Relaxed structures: Fm-3m Ag(100) on F-43m ScPdSb(100)

5 cells of Ag(100) on 2 of ScPdSb(100), with [031] along [001]; the film is strained by −2.0% and −2.0% in the plane and +2.7% along its normal. The learned potential PET-MAD placed the film on the substrate, for up to three pairs of terminations. DFT then relaxed up to 6 Å on each side of the interface, with the rest of the substrate held and the rest of the film rigid, and the same atoms of each slab alone.

The interface (30 Ag, 14 Pd, 14 Sb and 14 Sc atoms), relaxed in r2SCAN+rVV10:
72
Lattice="4.4745 4.4745 0 -4.4745 4.4745 0 0 0 48" pbc="T T F"
Pd -2.234 4.467 7.294
Sb 2.239 2.369 8.405
Sb 2.238 6.57 8.409
Sc 0.072 4.474 8.564
Sc 4.404 4.475 8.562
Pd 0.001 2.236 10.092
Pd 0 6.711 10.092
Sc 2.238 2.242 11.628
Sc 2.238 6.709 11.628
Sb -4.474 4.473 11.659
Sb -0.002 4.473 11.659
Pd -2.237 4.474 13.214
Pd 2.237 4.474 13.214
Sc 0 0 14.796
Sb -2.237 2.237 14.796
Sb 2.237 2.237 14.796
Sc 0 4.474 14.796
Pd 0 2.237 16.378
Pd 0 6.712 16.378
Sb 0 0 17.96
Sc -2.237 2.237 17.96
Sc 2.237 2.237 17.96
Sb 0 4.474 17.96
Pd -2.237 4.474 19.542
Pd 2.237 4.474 19.542
Sc 0 0 21.124
Sb -2.237 2.237 21.124
Sb 2.237 2.237 21.124
Sc 0 4.474 21.124
Pd 0 2.237 22.706
Pd 0 6.712 22.706
Sb 0 0.007 24.276
Sc -2.241 2.242 24.276
Sc 2.239 2.238 24.277
Sb -0.004 4.471 24.276
Pd -2.24 4.481 25.83
Pd 2.235 4.476 25.817
Sc 0.012 4.597 27.44
Sb -2.149 6.717 27.432
Sb 2.133 6.717 27.423
Sc -0.02 8.842 27.44
Pd -0.012 2.249 28.621
Ag -0.031 6.727 29.894
Ag 1.842 3.166 30.331
Ag 2.579 5.831 30.321
Ag -0.921 4.129 30.369
Ag -3.611 4.848 30.377
Ag -0.028 2.258 32.373
Ag -2.725 3.137 32.401
Ag 3.556 4.031 32.367
Ag 0.86 4.963 32.361
Ag -1.804 5.852 32.397
Ag 1.757 3.161 34.467
Ag -0.923 4.049 34.476
Ag -3.607 4.945 34.477
Ag 2.66 5.832 34.469
Ag -0.029 6.733 34.487
Ag -0.028 2.259 36.569
Ag -2.713 3.154 36.569
Ag 3.551 4.049 36.569
Ag 0.867 4.944 36.569
Ag -1.818 5.839 36.569
Ag 1.758 3.151 38.672
Ag -0.927 4.046 38.672
Ag -3.611 4.941 38.672
Ag 2.653 5.836 38.672
Ag -0.032 6.731 38.672
Ag -0.032 2.257 40.739
Ag -2.717 3.152 40.739
Ag 3.547 4.047 40.739
Ag 0.863 4.942 40.739
Ag -1.822 5.837 40.739

The slab of F-43m ScPdSb(100) alone (14 Pd, 14 Sb and 14 Sc atoms), relaxed in r2SCAN+rVV10:
42
Lattice="4.4745 4.4745 0 -4.4745 4.4745 0 0 0 34.56" pbc="T T F"
Pd -2.234 4.467 6.613
Sb 2.239 2.369 7.724
Sb 2.238 6.57 7.728
Sc 0.072 4.474 7.884
Sc 4.404 4.475 7.882
Pd 0.001 2.236 9.411
Pd 0 6.711 9.412
Sc 2.238 2.242 10.948
Sc 2.238 6.709 10.947
Sb -4.474 4.473 10.978
Sb -0.002 4.473 10.979
Pd -2.237 4.474 12.534
Pd 2.237 4.474 12.534
Sc 0 0 14.116
Sb -2.237 2.237 14.116
Sb 2.237 2.237 14.116
Sc 0 4.474 14.116
Pd 0 2.237 15.698
Pd 0 6.712 15.698
Sb 0 0 17.28
Sc -2.237 2.237 17.28
Sc 2.237 2.237 17.28
Sb 0 4.474 17.28
Pd -2.237 4.474 18.862
Pd 2.237 4.474 18.862
Sc 0 0 20.444
Sb -2.237 2.237 20.444
Sb 2.237 2.237 20.444
Sc 0 4.474 20.444
Pd 0 2.237 22.026
Pd 0 6.712 22.026
Sb -0.001 0.002 23.586
Sc -2.235 2.238 23.62
Sc 2.235 2.238 23.62
Sb -0.001 4.473 23.586
Pd -2.238 4.475 25.143
Pd 2.236 4.475 25.143
Sc -0.001 4.53 26.68
Sc -0.001 8.896 26.68
Sb -2.104 6.712 26.846
Sb 2.102 6.713 26.846
Pd -0.001 2.238 27.964

The strained slab of Fm-3m Ag(100) alone (30 Ag atoms), relaxed in r2SCAN+rVV10:
30
Lattice="4.4745 4.4745 0 -4.4745 4.4745 0 0 0 24" pbc="T T F"
Ag 1.759 3.156 6.783
Ag -0.926 4.051 6.783
Ag -3.61 4.946 6.783
Ag 2.654 5.84 6.783
Ag -0.031 6.735 6.783
Ag -0.03 2.26 8.85
Ag -2.715 3.155 8.85
Ag 3.549 4.05 8.85
Ag 0.865 4.945 8.85
Ag -1.82 5.84 8.85
Ag 1.76 3.155 10.952
Ag -0.924 4.05 10.952
Ag -3.609 4.945 10.952
Ag 2.655 5.84 10.952
Ag -0.029 6.735 10.952
Ag -0.028 2.26 13.048
Ag -2.713 3.155 13.048
Ag 3.551 4.05 13.048
Ag 0.867 4.945 13.048
Ag -1.818 5.84 13.048
Ag 1.758 3.152 15.151
Ag -0.927 4.047 15.151
Ag -3.612 4.942 15.151
Ag 2.653 5.837 15.151
Ag -0.032 6.732 15.151
Ag -0.032 2.259 17.217
Ag -2.717 3.153 17.217
Ag 3.547 4.048 17.217
Ag 0.862 4.943 17.217
Ag -1.822 5.838 17.217
